Relaxed crystal structures

RbNi(SO4)2 (P-3), relaxed in r2SCAN+U:
{"group": "P-3", "cell": {"a": 4.779, "c": 8.361}, "sites": [["Rb", "1a", 0, 0, 0], ["Ni", "1b", 0, 0, 0.5], ["S", "2d", "1/3", "2/3", 0.3003], ["O", "2d", "1/3", "2/3", 0.1255], ["O", "6g", 0.0561, 0.3571, 0.3567]]}

RbNi2O4 (R-3m), relaxed in r2SCAN+U:
{"group": "R-3m", "cell": {"a": 5.716, "c": 19.594}, "sites": [["Rb", "6c", 0, 0, 0.1646], ["Ni", "3a", 0, 0, 0], ["Ni", "9e", 0.5, 0, 0], ["O", "6c", 0, 0, 0.382], ["O", "18h", 0.8232, 0.1768, 0.0499]]}

RbNiO2 (C2/m), relaxed in r2SCAN+U:
{"group": "C2/m", "cell": {"a": 5.739, "b": 2.968, "c": 6.469, "beta": 109.96}, "sites": [["Rb", "2a", 0, 0, 0], ["Ni", "2d", 0, 0.5, 0.5], ["O", "4i", 0.1954, 0, 0.6606]]}

Ni5O4(SO4)2 (C2/m), relaxed in r2SCAN+U:
{"group": "C2/m", "cell": {"a": 9.218, "b": 8.644, "c": 5.149, "beta": 96.78}, "sites": [["Ni", "2a", 0, 0, 0], ["Ni", "4g", 0, 0.3308, 0], ["Ni", "4h", 0, 0.1773, 0.5], ["S", "4i", 0.3163, 0, 0.4389], ["O", "8j", 0.0915, 0.1626, 0.8489], ["O", "4i", 0.1534, 0, 0.3796], ["O", "4i", 0.3791, 0, 0.1824], ["O", "8j", 0.3625, 0.1393, 0.5928]]}
